Computed properties of Sc6SnGeS4 (C2/m)

This crystal was derived from Sc3GeS2 (P-3m1; itself a constructed crystal) by replacing 50% of the Ge by Sn in an ordered pattern.

Structure relaxed by r2SCAN in our DFT code. Also run on that structure: the hybrid HSE06 (our DFT code). Relaxed separately: PBEsol (our DFT code) and the machine-learned potential PET-OMat-S.

Computing times, on virtual CPUs of a shared Intel Xeon server
Method | k-points | One run
r2SCAN (our DFT code) | 9×9×9 | 2.4 min on 8 CPUs
r2SCAN (VASP) | 9×9×9 | not given
PBEsol (our DFT code) | 9×9×9 | 1.8 min on 8 CPUs
r2SCAN+D3(BJ)-ATM (our DFT code) | 9×9×9 | 2.4 min on 8 CPUs
HSE06 (our DFT code) | 9×9×9 | 12 min on 16 CPUs
HSE12s (our DFT code) | 9×9×9 | 8.5 min on 16 CPUs
PET-OMat-S | n/a | under 1 s on 1 CPU
One run is the wall time to compute the 12-atom cell from scratch, at fixed geometry with those k-points, plus any analysis of its bands, orbitals and charges, which differs between methods.

The formation energy's elemental references include the S8 molecule. HSE06 tends to make a metal's bands too wide and its moments too large, so a GGA is often nearer to measurement. The density of states is a broadened average over interpolated bands, and can be 20% or more from the value at the Fermi level itself.

The crystal is monoclinic (C2/m). Its primitive cell in extended XYZ format, in Å:
12
Lattice="-1.8653 3.2307 0 -5.6949 -3.2879 0.0167 3.7597 0.0168 9.5074" pbc="T T T"
S 0.006 2.157 7.996
S -1.929 -1.114 8.062
S -3.786 -2.186 1.471
S -1.891 1.062 1.52
Sc -0.029 -0.017 0.009
Sc 0.008 0.005 9.507
Sc -5.596 -1.077 2.972
Sc -1.981 -1.144 3.083
Sc -3.734 -2.156 6.449
Sc -1.984 1.008 6.561
Sn -0.01 -0.006 4.758
Ge -3.79 -0.034 4.766

Property | r2SCAN | HSE06 | PBEsol | PET-OMat-S
Formation energy (eV/atom) | −1.660 | n/a | −1.564 | −1.457
Volume per atom (Å³) | 19.45 | n/a | 18.61 | 19.43
Bulk modulus (GPa) | n/a | n/a | n/a | 85
Density of states within 0.4 eV of E_F (states/eV per atom) | 0.50 | 0.40 | 0.57 | n/a

It has no band gap in r2SCAN, and the states at the Fermi level are mainly Sc d. It has none in HSE06 or HSE12s either.

At 0 K, PET-OMat-S finds a vibration that is very soft or unstable. Its r2SCAN energy of mixing from Sc3GeS2 and Sc3SnS2 in the P-3m1 structure is +29 meV/atom.